Relaxed structures from a DFT study of the MnP-type NiSi(010) / one sheet of graphene / MnP-type NiSi(010) junction

They can include metastable forms and reference structures, such as a clean host or a free molecule. Learned potentials proposed many of the starting structures, and made any amorphous part.

The stack (32 C, 79 Ni and 79 Si atoms), relaxed in r2SCAN+rVV10 under constraints:
190
Lattice="5.0044 0 0 0 16.8285 0 0 0 41" pbc="T T F"
Si 4.994 0.262 6.5
Si 2.492 2.119 6.5
Ni 4.143 3.658 6.5
Ni 1.64 4.333 6.5
Si 4.994 5.872 6.5
Si 2.492 7.729 6.5
Ni 4.143 9.268 6.5
Ni 1.64 9.942 6.5
Si 4.994 11.481 6.5
Si 2.492 13.338 6.5
Ni 4.143 14.877 6.5
Ni 1.64 15.552 6.5
Ni 1.556 0.854 8.182
Ni 4.058 1.528 8.182
Si 0.704 3.067 8.182
Si 3.206 4.924 8.182
Ni 1.556 6.463 8.182
Ni 4.058 7.137 8.182
Si 0.704 8.677 8.182
Si 3.206 10.534 8.182
Ni 1.556 12.073 8.182
Ni 4.058 12.747 8.182
Si 0.704 14.286 8.182
Si 3.206 16.143 8.182
Si 4.994 0.262 9.864
Si 2.492 2.119 9.864
Ni 4.143 3.658 9.864
Ni 1.64 4.333 9.864
Si 4.994 5.872 9.864
Si 2.492 7.729 9.864
Ni 4.143 9.268 9.864
Ni 1.64 9.942 9.864
Si 4.994 11.481 9.864
Si 2.492 13.338 9.864
Ni 4.143 14.877 9.864
Ni 1.64 15.552 9.864
Si 0.726 8.58 11.424
Si 3.229 10.637 11.422
Ni 1.549 6.434 11.534
Ni 4.039 7.108 11.525
Ni 1.537 12.109 11.524
Ni 4.053 12.785 11.531
Ni 1.548 0.872 11.589
Ni 4.048 1.492 11.587
Si 0.648 3.105 11.603
Si 3.216 4.919 11.562
Si 0.719 14.298 11.565
Si 3.156 16.093 11.606
Ni 4.164 9.261 12.908
Ni 1.662 9.961 12.909
Ni 1.618 4.381 13.233
Si 2.457 7.813 13.174
Si 4.962 11.411 13.162
Ni 4.129 14.815 13.244
Si 0.001 0.197 13.275
Si 2.515 2.152 13.282
Si 0.068 6.075 13.328
Si 2.545 13.159 13.318
Ni 4.1 3.836 13.352
Ni 1.616 15.386 13.364
Si 0.661 3.015 14.838
Ni 1.572 11.604 14.835
Si 3.139 5.47 14.863
Ni 4.077 7.637 14.855
Si 0.818 9.176 14.868
Si 3.32 10.069 14.858
Si 0.638 13.846 14.927
Si 3.195 16.119 14.933
Ni 1.533 0.834 14.995
Ni 4.044 1.479 14.987
Ni 1.488 6.955 15.027
Ni 4.012 12.302 14.995
Ni 4.12 3.966 16.111
Ni 1.572 4.563 16.125
Si 2.492 2.476 16.318
Ni 4.079 14.613 16.309
Ni 1.665 15.247 16.345
Si 2.427 13.037 16.423
Si 4.927 6.124 16.465
Si 5 16.76 16.487
C 4.724 6.83 18.48
C 2.228 8.272 18.543
C 4.725 8.284 18.509
C 0.968 8.965 18.517
C 3.483 8.971 18.501
C 0.974 10.381 18.524
C 3.472 10.386 18.533
C 2.216 11.063 18.539
C 2.208 12.507 18.463
C 4.709 16.756 18.496
C 4.726 11.085 18.575
C 2.189 15.314 18.609
C 3.477 14.608 18.668
C 4.685 15.296 18.725
C 3.424 0.585 18.828
C 3.451 6.195 18.849
C 2.236 6.887 18.772
C 4.734 12.482 18.761
C 0.938 13.177 18.77
C 2.212 16.727 18.796
C 0.956 14.603 18.87
C 3.45 13.176 19.019
C 0.937 0.552 19.139
C 0.944 1.999 19.094
C 3.447 1.975 19.069
C 2.188 2.674 19.145
C 4.696 2.666 19.107
C 0.967 4.771 19.068
C 3.448 4.805 19.141
C 0.963 6.23 19.103
C 2.193 4.093 19.155
C 4.708 4.09 19.175
Si 3.139 13.314 21.049
Si 0.594 0.146 21.14
Ni 3.988 4.788 21.15
Si 0.662 6.278 21.142
Ni 1.429 14.802 21.258
Ni 3.96 15.465 21.39
Si 4.825 3.206 22.515
Si 2.327 5.4 22.519
Ni 4.017 6.968 22.544
Ni 1.561 12.417 22.466
Ni 4.044 1.018 22.569
Si 4.686 9.232 22.611
Si 2.199 10.188 22.613
Ni 3.965 11.716 22.593
Si 4.916 13.909 22.618
Si 2.369 16.352 22.624
Ni 1.453 1.638 22.723
Ni 1.454 7.782 22.653
Ni 1.394 3.921 24.14
Si 3.064 2.329 24.184
Ni 3.898 4.548 24.2
Si 0.523 6.16 24.179
Si 2.986 13.252 24.166
Ni 1.418 14.939 24.244
Ni 3.919 15.47 24.165
Si 0.484 0.302 24.27
Si 3.052 7.923 24.323
Si 0.567 11.54 24.3
Ni 1.367 9.398 24.585
Ni 3.868 10.082 24.55
Ni 3.975 1.018 25.923
Ni 1.481 1.638 25.884
Si 4.86 3.255 25.871
Si 2.318 5.037 25.916
Ni 3.982 6.562 25.947
Si 4.826 14.409 25.936
Si 2.379 16.228 25.886
Ni 1.491 7.235 25.972
Ni 4 12.223 25.97
Ni 1.485 12.9 25.956
Si 4.8 8.712 26.055
Si 2.308 10.759 26.062
Si 0.537 0.392 27.624
Si 3.039 2.249 27.624
Ni 1.389 3.788 27.624
Ni 3.891 4.462 27.624
Si 0.537 6.001 27.624
Si 3.039 7.858 27.624
Ni 1.389 9.398 27.624
Ni 3.891 10.072 27.624
Si 0.537 11.611 27.624
Si 3.039 13.468 27.624
Ni 1.389 15.007 27.624
Ni 3.891 15.681 27.624
Ni 3.975 0.983 29.306
Ni 1.473 1.658 29.306
Si 4.827 3.197 29.306
Si 2.325 5.054 29.306
Ni 3.975 6.593 29.306
Ni 1.473 7.267 29.306
Si 4.827 8.806 29.306
Si 2.325 10.663 29.306
Ni 3.975 12.202 29.306
Ni 1.473 12.877 29.306
Si 4.827 14.416 29.306
Si 2.325 16.273 29.306
Si 0.537 0.392 30.988
Si 3.039 2.249 30.988
Ni 1.389 3.788 30.988
Ni 3.891 4.462 30.988
Si 0.537 6.001 30.988
Si 3.039 7.858 30.988
Ni 1.389 9.398 30.988
Ni 3.891 10.072 30.988
Si 0.537 11.611 30.988
Si 3.039 13.468 30.988
Ni 1.389 15.007 30.988
Ni 3.891 15.681 30.988

The stack (32 C, 78 Ni and 78 Si atoms), relaxed in r2SCAN+rVV10 under constraints:
188
Lattice="5.0044 0 0 0 16.8285 0 0 0 41" pbc="T T F"
Si 4.994 0.262 6.5
Si 2.492 2.119 6.5
Ni 4.143 3.658 6.5
Ni 1.64 4.333 6.5
Si 4.994 5.872 6.5
Si 2.492 7.729 6.5
Ni 4.143 9.268 6.5
Ni 1.64 9.942 6.5
Si 4.994 11.481 6.5
Si 2.492 13.338 6.5
Ni 4.143 14.877 6.5
Ni 1.64 15.552 6.5
Ni 1.556 0.854 8.182
Ni 4.058 1.528 8.182
Si 0.704 3.067 8.182
Si 3.206 4.924 8.182
Ni 1.556 6.463 8.182
Ni 4.058 7.137 8.182
Si 0.704 8.677 8.182
Si 3.206 10.534 8.182
Ni 1.556 12.073 8.182
Ni 4.058 12.747 8.182
Si 0.704 14.286 8.182
Si 3.206 16.143 8.182
Si 4.994 0.262 9.864
Si 2.492 2.119 9.864
Ni 4.143 3.658 9.864
Ni 1.64 4.333 9.864
Si 4.994 5.872 9.864
Si 2.492 7.729 9.864
Ni 4.143 9.268 9.864
Ni 1.64 9.942 9.864
Si 4.994 11.481 9.864
Si 2.492 13.338 9.864
Ni 4.143 14.877 9.864
Ni 1.64 15.552 9.864
Si 0.712 8.582 11.426
Si 3.244 10.631 11.437
Si 3.201 4.929 11.546
Ni 1.542 6.443 11.533
Ni 4.034 7.112 11.534
Ni 1.535 12.096 11.531
Ni 4.065 12.767 11.533
Ni 1.534 0.898 11.561
Ni 4.054 1.486 11.577
Si 0.647 3.109 11.589
Si 0.774 14.293 11.611
Si 3.105 16.105 11.593
Ni 4.161 9.265 12.948
Ni 1.657 9.943 12.887
Ni 4.129 14.822 13.112
Si 2.539 2.175 13.207
Ni 1.613 4.371 13.229
Si 2.462 7.809 13.18
Si 4.978 11.434 13.222
Si 0.021 0.118 13.264
Ni 4.11 3.84 13.301
Si 0.079 6.076 13.338
Si 2.575 13.082 13.316
Ni 1.644 15.222 13.589
Ni 1.599 0.808 14.761
Si 0.654 2.904 14.783
Si 3.117 5.422 14.804
Si 0.784 9.172 14.846
Ni 4.015 1.437 14.856
Ni 4.071 7.611 14.892
Si 3.273 9.985 14.949
Ni 1.531 11.492 14.897
Ni 1.506 6.954 15.045
Si 3.301 16.083 15.009
Ni 3.936 12.208 15.06
Si 0.051 14.192 15.14
Si 2.198 13.591 15.725
Ni 4.1 3.865 16.022
Ni 1.582 4.466 16.045
Si 2.482 2.37 16.231
Si 4.934 5.959 16.311
Ni 3.72 14.773 16.798
C 4.148 14.256 18.823
C 0.396 14.966 18.819
C 2.889 14.964 18.803
C 1.643 0.245 18.936
C 4.145 12.841 18.946
C 1.637 14.258 18.858
C 0.398 16.383 18.878
C 2.898 16.383 18.881
C 4.151 0.247 18.957
C 0.392 12.155 19.016
C 2.895 12.155 19.02
C 1.64 12.853 18.961
C 1.643 1.646 19.111
C 4.151 1.642 19.14
C 0.395 10.75 19.139
C 2.898 10.752 19.138
C 0.391 2.335 19.226
C 1.648 10.056 19.197
C 4.151 10.058 19.196
C 2.897 2.331 19.257
C 1.651 8.652 19.315
C 4.154 8.653 19.319
C 0.391 3.732 19.403
C 2.898 3.735 19.422
C 0.4 7.966 19.392
C 2.906 7.956 19.369
C 1.644 4.424 19.475
C 4.143 4.427 19.469
C 1.655 5.845 19.536
C 4.147 5.842 19.51
C 2.909 6.55 19.473
C 0.395 6.551 19.517
Ni 1.025 6.039 21.555
Si 4.838 14.891 22.037
Si 2.285 1.652 22.12
Ni 0.669 0.155 22.329
Ni 3.185 16.383 22.302
Si 2.546 7.234 22.623
Si 4.7 6.657 23.205
Si 1.46 4.761 23.346
Ni 0.83 8.631 23.296
Ni 3.262 13.892 23.302
Si 1.496 10.855 23.4
Ni 0.751 2.58 23.498
Ni 3.236 9.342 23.453
Si 3.984 11.671 23.498
Ni 0.696 13.236 23.454
Si 1.651 15.424 23.544
Si 4.112 1.113 23.566
Ni 3.166 3.21 23.593
Ni 3.118 5.621 24.768
Ni 0.657 0.177 25.047
Si 2.195 7.764 25.035
Si 4.688 14.77 25.009
Si 2.228 1.841 25.144
Si 4.745 3.902 25.087
Si 4.793 9.413 25.128
Ni 3.153 16.475 25.12
Ni 0.634 6.03 25.236
Si 2.305 13.037 25.167
Ni 0.605 11.582 25.398
Ni 3.109 10.903 25.458
Si 3.993 6.558 26.74
Si 4.121 0.911 26.759
Ni 0.712 2.536 26.773
Ni 3.232 3.123 26.787
Si 1.661 4.746 26.755
Ni 0.702 8.083 26.816
Ni 3.232 8.754 26.819
Ni 0.733 13.736 26.814
Ni 3.225 14.405 26.815
Si 1.566 15.919 26.803
Si 1.523 10.219 26.911
Si 4.055 12.266 26.92
Ni 0.625 0.363 28.484
Si 2.275 1.902 28.484
Si 4.778 3.759 28.484
Ni 3.127 5.298 28.484
Ni 0.625 5.972 28.484
Si 2.275 7.511 28.484
Si 4.778 9.368 28.484
Ni 3.127 10.908 28.484
Ni 0.625 11.582 28.484
Si 2.275 13.121 28.484
Si 4.778 14.978 28.484
Ni 3.127 16.517 28.484
Si 4.064 0.954 30.166
Ni 0.709 2.493 30.166
Ni 3.212 3.168 30.166
Si 1.561 4.707 30.166
Si 4.064 6.564 30.166
Ni 0.709 8.103 30.166
Ni 3.212 8.777 30.166
Si 1.561 10.316 30.166
Si 4.064 12.173 30.166
Ni 0.709 13.712 30.166
Ni 3.212 14.387 30.166
Si 1.561 15.926 30.166
Ni 0.625 0.363 31.848
Si 2.275 1.902 31.848
Si 4.778 3.759 31.848
Ni 3.127 5.298 31.848
Ni 0.625 5.972 31.848
Si 2.275 7.511 31.848
Si 4.778 9.368 31.848
Ni 3.127 10.908 31.848
Ni 0.625 11.582 31.848
Si 2.275 13.121 31.848
Si 4.778 14.978 31.848
Ni 3.127 16.517 31.848

The stack (32 C, 84 Ni and 84 Si atoms), relaxed in r2SCAN+rVV10 under constraints:
200
Lattice="5.0044 0 0 0 16.8285 0 0 0 41" pbc="T T F"
Si 0.932 1.271 6.5
Ni 2.583 2.81 6.5
Ni 0.081 3.485 6.5
Si 3.435 5.024 6.5
Si 0.932 6.881 6.5
Ni 2.583 8.42 6.5
Ni 0.081 9.094 6.5
Si 3.435 10.633 6.5
Si 0.932 12.49 6.5
Ni 2.583 14.029 6.5
Ni 0.081 14.704 6.5
Si 3.435 16.243 6.5
Ni 5.001 0.006 8.182
Ni 2.498 0.68 8.182
Si 4.149 2.219 8.182
Si 1.647 4.076 8.182
Ni 5.001 5.615 8.182
Ni 2.498 6.289 8.182
Si 4.149 7.828 8.182
Si 1.647 9.686 8.182
Ni 5.001 11.225 8.182
Ni 2.498 11.899 8.182
Si 4.149 13.438 8.182
Si 1.647 15.295 8.182
Si 0.932 1.271 9.864
Ni 2.583 2.81 9.864
Ni 0.081 3.485 9.864
Si 3.435 5.024 9.864
Si 0.932 6.881 9.864
Ni 2.583 8.42 9.864
Ni 0.081 9.094 9.864
Si 3.435 10.633 9.864
Si 0.932 12.49 9.864
Ni 2.583 14.029 9.864
Ni 0.081 14.704 9.864
Si 3.435 16.243 9.864
Si 4.148 7.78 11.517
Si 1.647 9.677 11.503
Ni 4.995 11.215 11.498
Ni 2.491 11.908 11.497
Si 4.148 13.446 11.501
Si 1.646 15.344 11.516
Ni 4.992 0.037 11.577
Ni 2.493 0.699 11.566
Si 4.145 2.243 11.588
Si 1.643 4.052 11.589
Ni 4.996 5.597 11.568
Ni 2.49 6.258 11.579
Ni 0.088 9.076 13.132
Si 3.407 10.549 13.082
Si 0.905 12.577 13.081
Ni 2.591 14.049 13.131
Ni 2.594 8.396 13.179
Ni 0.091 14.728 13.176
Si 0.992 1.178 13.345
Ni 2.571 2.85 13.308
Ni 0.069 3.442 13.312
Si 3.494 5.114 13.345
Si 0.926 6.889 13.259
Si 3.425 16.233 13.256
Ni 4.972 11.238 14.579
Ni 2.469 11.891 14.579
Si 1.635 9.757 14.788
Si 4.139 13.373 14.788
Si 4.13 2.005 14.903
Si 1.63 4.284 14.903
Ni 2.522 6.464 15.033
Si 4.138 8.087 14.998
Si 1.636 15.039 14.996
Ni 0.018 16.656 15.028
Ni 2.517 0.433 15.083
Ni 0.019 5.863 15.088
Ni 2.591 2.834 16.269
Ni 0.093 3.449 16.261
Si 0.938 1.362 16.484
Si 3.445 4.916 16.474
Si 0.956 7.448 16.549
Ni 2.666 8.87 16.513
Ni 0.117 9.632 16.499
Ni 2.621 13.503 16.497
Ni 0.16 14.266 16.515
Si 3.319 11.087 16.564
Si 0.818 12.049 16.561
Si 3.455 15.689 16.557
C 1.317 0.584 19.834
C 3.818 0.585 19.843
C 0.065 1.281 19.805
C 2.568 1.28 19.814
C 0.064 2.69 19.778
C 2.567 2.689 19.781
C 1.316 3.385 19.772
C 3.82 3.384 19.784
C 1.316 4.793 19.793
C 3.82 4.793 19.797
C 0.067 5.489 19.819
C 2.568 5.489 19.82
C 0.066 6.896 19.884
C 2.568 6.896 19.895
C 1.318 7.591 19.932
C 3.82 7.591 19.924
C 1.317 16.006 19.915
C 3.819 16.006 19.918
C 1.318 8.998 20
C 3.821 8.998 19.988
C 0.068 9.693 20.02
C 2.569 9.694 20.028
C 1.319 13.207 20.045
C 3.819 13.207 20.042
C 0.067 13.903 20.023
C 2.569 13.902 20.015
C 0.066 15.311 19.955
C 2.567 15.31 19.959
C 0.067 11.102 20.067
C 2.569 11.103 20.063
C 1.32 11.799 20.068
C 3.82 11.799 20.067
Si 0.174 0.908 23.274
Ni 1.887 2.329 23.331
Ni 4.345 3.099 23.346
Si 2.539 4.547 23.289
Si 0.04 5.516 23.292
Ni 4.382 7.732 23.339
Si 2.677 9.16 23.311
Ni 1.839 6.976 23.359
Si 0.16 11.674 23.369
Si 2.664 15.232 23.351
Ni 1.814 13.145 23.567
Ni 4.317 13.76 23.566
Si 3.365 1.554 24.844
Ni 4.242 10.139 24.82
Ni 1.738 10.743 24.766
Ni 4.243 16.16 24.758
Ni 1.744 16.765 24.811
Si 0.85 8.516 24.855
Si 3.35 12.322 24.939
Si 0.852 14.586 24.936
Si 0.857 3.22 25.056
Si 3.36 6.837 25.065
Ni 4.194 4.704 25.272
Ni 1.69 5.358 25.271
Si 0.21 11.488 26.502
Ni 1.792 13.155 26.538
Ni 4.295 13.75 26.536
Si 2.714 15.418 26.499
Si 0.147 0.36 26.586
Si 2.645 9.708 26.59
Ni 1.817 1.866 26.667
Ni 4.315 2.545 26.713
Ni 1.811 7.522 26.716
Ni 4.314 8.202 26.672
Si 2.629 4.016 26.766
Si 0.126 6.049 26.767
Si 3.37 1.252 28.33
Si 0.868 3.147 28.343
Ni 4.216 4.687 28.349
Ni 1.713 5.38 28.348
Si 3.369 6.918 28.346
Si 0.867 8.818 28.33
Ni 4.212 10.34 28.268
Ni 1.714 11.002 28.279
Si 3.367 12.547 28.257
Si 0.865 14.356 28.259
Ni 4.218 15.898 28.279
Ni 1.711 16.56 28.268
Si 0.154 0.354 29.982
Ni 1.804 1.893 29.982
Ni 4.306 2.568 29.982
Si 2.656 4.107 29.982
Si 0.154 5.964 29.982
Ni 1.804 7.503 29.982
Ni 4.306 8.177 29.982
Si 2.656 9.716 29.982
Si 0.154 11.573 29.982
Ni 1.804 13.112 29.982
Ni 4.306 13.787 29.982
Si 2.656 15.326 29.982
Si 3.37 1.302 31.664
Si 0.868 3.159 31.664
Ni 4.222 4.698 31.664
Ni 1.72 5.372 31.664
Si 3.37 6.911 31.664
Si 0.868 8.768 31.664
Ni 4.222 10.308 31.664
Ni 1.72 10.982 31.664
Si 3.37 12.521 31.664
Si 0.868 14.378 31.664
Ni 4.222 15.917 31.664
Ni 1.72 16.591 31.664
Si 0.154 0.354 33.346
Ni 1.804 1.893 33.346
Ni 4.306 2.568 33.346
Si 2.656 4.107 33.346
Si 0.154 5.964 33.346
Ni 1.804 7.503 33.346
Ni 4.306 8.177 33.346
Si 2.656 9.716 33.346
Si 0.154 11.573 33.346
Ni 1.804 13.112 33.346
Ni 4.306 13.787 33.346
Si 2.656 15.326 33.346

One of the parted halves (32 C, 40 Ni and 40 Si atoms), relaxed in r2SCAN+rVV10 with the first 36 atoms held:
112
Lattice="5.0044 0 0 0 16.8285 0 0 0 41" pbc="T T F"
Si 4.994 0.262 6.5
Si 2.492 2.119 6.5
Ni 4.143 3.658 6.5
Ni 1.64 4.333 6.5
Si 4.994 5.872 6.5
Si 2.492 7.729 6.5
Ni 4.143 9.268 6.5
Ni 1.64 9.942 6.5
Si 4.994 11.481 6.5
Si 2.492 13.338 6.5
Ni 4.143 14.877 6.5
Ni 1.64 15.552 6.5
Ni 1.556 0.854 8.182
Ni 4.058 1.528 8.182
Si 0.704 3.067 8.182
Si 3.206 4.924 8.182
Ni 1.556 6.463 8.182
Ni 4.058 7.137 8.182
Si 0.704 8.677 8.182
Si 3.206 10.534 8.182
Ni 1.556 12.073 8.182
Ni 4.058 12.747 8.182
Si 0.704 14.286 8.182
Si 3.206 16.143 8.182
Si 4.994 0.262 9.864
Si 2.492 2.119 9.864
Ni 4.143 3.658 9.864
Ni 1.64 4.333 9.864
Si 4.994 5.872 9.864
Si 2.492 7.729 9.864
Ni 4.143 9.268 9.864
Ni 1.64 9.942 9.864
Si 4.994 11.481 9.864
Si 2.492 13.338 9.864
Ni 4.143 14.877 9.864
Ni 1.64 15.552 9.864
Si 0.728 8.591 11.434
Si 3.231 10.621 11.434
Ni 1.548 6.444 11.539
Ni 4.043 7.114 11.535
Ni 1.541 12.097 11.535
Ni 4.049 12.768 11.54
Ni 1.542 0.887 11.571
Ni 4.044 1.495 11.57
Si 0.632 3.112 11.586
Si 3.222 4.931 11.557
Si 0.719 14.28 11.557
Si 3.135 16.098 11.588
Ni 4.172 9.253 12.935
Ni 1.668 9.959 12.935
Si 0.012 0.206 13.238
Si 2.516 2.176 13.239
Ni 1.613 4.38 13.201
Si 2.465 7.81 13.186
Si 4.967 11.402 13.186
Ni 4.115 14.829 13.204
Ni 4.1 3.853 13.361
Si 0.086 6.1 13.358
Si 2.586 13.111 13.357
Ni 1.598 15.36 13.361
Si 0.69 3.021 14.818
Si 3.105 5.454 14.822
Si 0.603 13.76 14.823
Si 3.192 16.191 14.819
Ni 1.537 0.863 14.932
Ni 4.04 1.52 14.933
Ni 4.072 7.643 14.907
Si 0.787 9.217 14.901
Si 3.288 9.996 14.9
Ni 1.569 11.571 14.909
Ni 1.509 7 15.072
Ni 4.01 12.213 15.07
Ni 4.111 3.931 16.076
Ni 1.593 4.536 16.126
Ni 4.094 14.676 16.129
Ni 1.608 15.283 16.077
Si 4.928 6.021 16.343
Si 2.424 13.192 16.346
Si 2.495 2.458 16.361
Si 4.996 16.754 16.363
C 0.864 8.981 19.228
C 3.367 8.981 19.227
C 0.864 10.392 19.233
C 3.366 10.392 19.233
C 2.115 8.283 19.261
C 4.617 8.285 19.263
C 2.116 11.088 19.273
C 4.618 11.09 19.271
C 2.116 6.878 19.388
C 4.618 6.878 19.382
C 2.115 12.495 19.396
C 4.618 12.495 19.403
C 0.866 6.184 19.467
C 3.365 6.183 19.46
C 0.863 13.19 19.476
C 3.369 13.189 19.482
C 0.865 4.78 19.607
C 3.366 4.78 19.601
C 0.863 14.593 19.614
C 3.367 14.593 19.619
C 2.115 2.676 19.741
C 4.617 2.676 19.737
C 2.115 4.085 19.666
C 4.617 4.084 19.656
C 2.115 15.289 19.664
C 4.617 15.288 19.676
C 2.115 16.698 19.741
C 4.617 16.697 19.744
C 0.864 0.567 19.761
C 3.366 0.567 19.761
C 0.863 1.978 19.759
C 3.366 1.978 19.76

One of the parted halves (42 Ni and 42 Si atoms), relaxed in r2SCAN+rVV10 with the first 36 atoms held:
84
Lattice="5.0044 0 0 0 16.8285 0 0 0 41" pbc="T T F"
Si 0.639 0.26 27.597
Si 3.142 2.117 27.597
Ni 1.491 3.656 27.597
Ni 3.994 4.33 27.597
Si 0.639 5.869 27.597
Si 3.142 7.726 27.597
Ni 1.491 9.266 27.597
Ni 3.994 9.94 27.597
Si 0.639 11.479 27.597
Si 3.142 13.336 27.597
Ni 1.491 14.875 27.597
Ni 3.994 15.549 27.597
Ni 4.078 0.851 29.279
Ni 1.576 1.526 29.279
Si 4.93 3.065 29.279
Si 2.428 4.922 29.279
Ni 4.078 6.461 29.279
Ni 1.576 7.135 29.279
Si 4.93 8.674 29.279
Si 2.428 10.531 29.279
Ni 4.078 12.07 29.279
Ni 1.576 12.745 29.279
Si 4.93 14.284 29.279
Si 2.428 16.141 29.279
Si 0.639 0.26 30.961
Si 3.142 2.117 30.961
Ni 1.491 3.656 30.961
Ni 3.994 4.33 30.961
Si 0.639 5.869 30.961
Si 3.142 7.726 30.961
Ni 1.491 9.266 30.961
Ni 3.994 9.94 30.961
Si 0.639 11.479 30.961
Si 3.142 13.336 30.961
Ni 1.491 14.875 30.961
Ni 3.994 15.549 30.961
Si 0.672 0.182 20.918
Si 3.175 2.201 20.917
Si 0.675 5.799 20.917
Si 3.177 7.794 20.916
Si 0.672 11.392 20.918
Si 3.175 13.415 20.917
Ni 1.472 3.669 21.02
Ni 3.974 4.33 21.021
Ni 1.472 9.264 21.021
Ni 3.972 9.925 21.02
Ni 1.472 14.884 21.023
Ni 3.973 15.542 21.021
Ni 4.082 0.869 22.561
Ni 1.58 1.513 22.56
Si 4.948 3.067 22.568
Si 2.445 4.924 22.572
Ni 4.083 6.474 22.568
Ni 1.58 7.12 22.568
Si 4.948 8.671 22.571
Si 2.445 10.529 22.568
Ni 4.082 12.082 22.56
Ni 1.58 12.727 22.558
Si 4.947 14.28 22.568
Si 2.446 16.145 22.569
Si 0.644 0.254 24.226
Si 3.148 2.124 24.229
Si 0.646 5.861 24.231
Si 3.148 7.734 24.231
Si 0.646 11.472 24.227
Si 3.147 13.342 24.227
Ni 1.494 3.654 24.271
Ni 3.995 4.331 24.274
Ni 1.493 9.264 24.272
Ni 3.995 9.941 24.271
Ni 1.493 14.874 24.269
Ni 3.994 15.551 24.27
Ni 4.088 0.852 25.916
Ni 1.585 1.523 25.915
Si 4.929 3.052 25.93
Si 2.426 4.933 25.93
Ni 4.088 6.462 25.916
Ni 1.585 7.133 25.917
Si 4.928 8.663 25.93
Si 2.427 10.543 25.93
Ni 4.088 12.072 25.915
Ni 1.585 12.742 25.915
Si 4.928 14.272 25.929
Si 2.426 16.151 25.929
